Relaxed point defects in SnTe (R3m)

Each is one defect in a periodic cell, named by the atoms that it adds and removes. Nearby atoms may have rearranged, and its site needn't be the most stable one. Unless it was free, the lattice is the bulk crystal's, which may come from another functional.

One Sn vacancy (Sn31Te32), relaxed in r2SCAN:
63
Lattice="-8.9816 -5.1855 7.5249 0 10.3711 7.5249 -17.9632 10.3711 7.5249" pbc="T T T"
Sn -6.718 1.272 3.795
Sn -8.982 5.184 3.79
Sn -4.462 5.181 3.795
Te -4.482 0.016 5.439
Te -6.74 3.891 5.434
Te -2.255 3.874 5.439
Sn -11.149 -1.363 7.587
Sn -8.982 2.573 7.573
Sn -11.243 6.49 7.573
Sn -6.72 6.49 7.573
Sn -15.734 6.582 7.588
Sn -13.567 10.336 7.588
Sn -4.397 10.336 7.588
Te -8.982 -2.586 9.246
Te -11.238 1.295 9.196
Te -6.725 1.295 9.196
Te -13.479 5.177 9.196
Te -8.982 5.186 9.217
Te -4.485 5.177 9.196
Te -15.712 9.071 9.247
Te -11.222 9.085 9.196
Te -6.741 9.085 9.196
Te -2.251 9.071 9.247
Sn -8.982 -0.045 11.227
Sn -13.512 7.799 11.226
Sn -4.451 7.799 11.226
Sn -20.218 3.917 11.32
Sn -15.708 3.917 11.32
Sn -17.963 7.794 11.279
Sn -11.245 11.643 11.32
Sn -20.197 11.66 11.278
Sn -15.729 11.66 11.278
Sn -13.501 15.552 11.32
Sn -11.165 3.924 11.398
Sn -8.982 7.705 11.398
Te -17.963 2.591 12.959
Te -13.469 2.595 12.98
Te -8.982 2.565 12.976
Te -20.191 6.482 12.965
Te -15.735 6.482 12.965
Te -11.25 6.495 12.976
Te -6.713 6.495 12.976
Te -17.963 10.372 12.971
Te -13.481 10.387 12.964
Te -8.982 10.367 12.979
Te -15.708 14.245 12.964
Te -11.224 14.262 12.958
Sn -17.963 5.199 15.051
Sn -24.778 9.009 15.112
Sn -20.22 9.067 15.058
Sn -15.706 9.067 15.058
Sn -22.441 12.954 15.051
Sn -17.963 12.979 15.058
Sn -13.485 12.954 15.051
Sn -20.192 16.953 15.113
Te -22.461 7.775 16.738
Te -17.963 7.788 16.715
Te -13.465 7.775 16.738
Te -20.202 11.664 16.715
Te -15.725 11.664 16.715
Te -17.963 15.566 16.739
Sn -24.761 14.295 18.923
Te -22.457 12.966 20.504
